Relaxed structures: TlAu3O6

In TlAu3O6, one Au atom in 9 (site 2 of 2) was replaced by Mn or Pb. All runs used one cell of 30 atoms, in which the atoms and the lattice relaxed.

TlAu3O6 (C2/m), relaxed in r2SCAN+rVV10:
{"group": "C2/m", "cell": {"a": 10.538, "b": 6.728, "c": 4.057, "beta": 101.71}, "sites": [["Au", "2b", 0, 0.5, 0], ["Au", "4f", 0.25, 0.25, 0.5], ["O", "4i", 0.1501, 0, 0.5377], ["O", "8j", 0.1274, 0.2825, 0.0632], ["Tl", "2a", 0, 0, 0]]}

Mn substituting for Au (site 2 of 2) in TlAu3O6 (C2/m), 1 in 9, spin-polarized, relaxed in r2SCAN+rVV10:
30
Lattice="0.0175 -6.8006 -0.0041 -4.3078 3.4087 -4.2255 6.8916 -3.4234 -7.2405" pbc="T T T"
O 3.781 -6.786 -9.268
O 0.536 -4.921 -8.048
O 0.484 -1.964 -8.046
O 5.762 -5.36 -7.826
Tl 1.815 -6.825 -7.721
Au 1.762 -3.428 -7.695
O 5.698 -8.32 -7.642
O 3.093 -4.862 -7.396
O 2.975 -1.943 -7.291
O -0.247 0.004 -5.967
Au -1.291 -5.085 -5.917
Au -1.324 -1.682 -5.878
O -2.369 -3.385 -5.824
Au 3.925 -5.134 -5.592
O 4.971 -3.43 -5.646
Au 3.892 -1.73 -5.554
O 2.849 -6.819 -5.503
O -0.373 -4.872 -4.18
O -0.492 -1.953 -4.074
Au 0.839 -3.388 -3.775
O -3.096 1.505 -3.828
Tl 0.786 0.01 -3.749
O -3.161 -1.456 -3.644
O 2.117 -4.852 -3.424
O 2.065 -1.894 -3.423
O -1.179 -0.029 -2.202
Mn -2.145 -1.696 -2.115
Au -2.154 1.704 -2.113
Au 0.009 -3.4 -0.002
Tl 0 0 0

Mn substituting for Au (site 2 of 2) in TlAu3O6 (C2/m), 1 in 9, spin-polarized, relaxed in rVV10:
30
Lattice="0.0081 -6.9531 0.0052 -4.3981 3.4848 -4.2356 7.1364 -3.48 -7.3442" pbc="T T T"
O 3.981 -6.904 -9.398
O 0.583 -4.998 -8.073
O 0.54 -2.01 -8.076
O 5.943 -5.485 -7.909
Tl 1.911 -6.966 -7.784
Au 1.866 -3.492 -7.768
O 5.888 -8.469 -7.697
O 3.239 -4.95 -7.505
O 3.138 -1.993 -7.412
Au -1.297 -5.192 -5.951
O -0.231 0.011 -6.008
O -2.388 -3.451 -5.863
Au -1.325 -1.712 -5.918
Au 4.072 -5.236 -5.657
O 5.135 -3.497 -5.712
O 2.977 -6.959 -5.566
Au 4.043 -1.757 -5.624
O -0.391 -4.955 -4.163
O -0.493 -1.999 -4.07
O -3.141 1.521 -3.878
Au 0.88 -3.457 -3.807
Tl 0.836 0.017 -3.79
O -3.197 -1.463 -3.666
O 2.207 -4.938 -3.498
O 2.164 -1.95 -3.502
O -1.235 -0.045 -2.177
Mn -2.195 -1.734 -2.115
Au -2.199 1.742 -2.118
Au 0.004 -3.477 0.003
Tl 0 0 0

Pb substituting for Au (site 2 of 2) in TlAu3O6 (C2/m), 1 in 9, spin-polarized, relaxed in r2SCAN+rVV10:
30
Lattice="-0.0377 -6.8562 -0.0318 -4.3614 3.3842 -4.0796 7.2716 -3.4261 -7.3033" pbc="T T T"
O 3.753 -7.068 -9.318
O 0.636 -5.004 -7.991
O 0.564 -2.061 -7.944
Au 1.882 -3.507 -7.689
Tl 1.889 -0.1 -7.665
O 5.84 -8.221 -7.578
O 3.239 -4.942 -7.464
O 6.06 -5.325 -7.382
O 3.109 -2.02 -7.311
O -0.096 -0.012 -5.851
Au -1.17 -5.131 -5.831
Au -1.177 -1.708 -5.776
O 5.083 -3.467 -5.674
O -2.21 -3.431 -5.741
O 2.969 -6.886 -5.563
Au 4.05 -5.191 -5.638
Au 4.043 -1.767 -5.584
O -0.237 -4.878 -4.104
O -0.366 -1.956 -3.951
O -3.188 -1.573 -4.032
O -2.967 1.323 -3.837
Tl 0.984 -6.798 -3.75
Au 0.991 -3.391 -3.725
O 2.309 -4.838 -3.47
O 2.236 -1.894 -3.424
Pb -2.2 -1.736 -2.056
O -0.88 0.17 -2.097
Au -2.181 1.692 -2.04
Au -0.019 -3.428 -0.016
Tl 0 0 0

Pb substituting for Au (site 2 of 2) in TlAu3O6 (C2/m), 1 in 9, spin-polarized, relaxed in rVV10:
30
Lattice="-0.0434 -7.025 -0.016 -4.4611 3.4742 -4.1619 7.3858 -3.4878 -7.3708" pbc="T T T"
O 3.808 -7.211 -9.416
O 0.602 -5.084 -8.076
O 0.541 -2.101 -8.039
Au 1.89 -3.572 -7.78
Tl 1.899 -0.082 -7.762
O 5.915 -8.388 -7.635
O 3.272 -5.034 -7.545
O 6.149 -5.45 -7.443
O 3.157 -2.067 -7.406
Au -1.223 -5.246 -5.908
Au -1.228 -1.738 -5.863
O -0.136 -0.001 -5.937
O -2.271 -3.503 -5.827
Au 4.109 -5.301 -5.686
O 5.152 -3.535 -5.721
O 3.017 -7.038 -5.611
Au 4.104 -1.793 -5.641
O -0.276 -4.972 -4.143
O -3.268 -1.589 -4.106
O -0.391 -2.004 -4.003
O -3.033 1.349 -3.913
Tl 0.982 -6.956 -3.787
Au 0.991 -3.467 -3.768
O 2.34 -4.938 -3.51
O 2.279 -1.955 -3.473
Pb -2.252 -1.775 -2.089
O -0.926 0.172 -2.132
Au -2.231 1.737 -2.081
Au -0.022 -3.512 -0.008
Tl 0 0 0
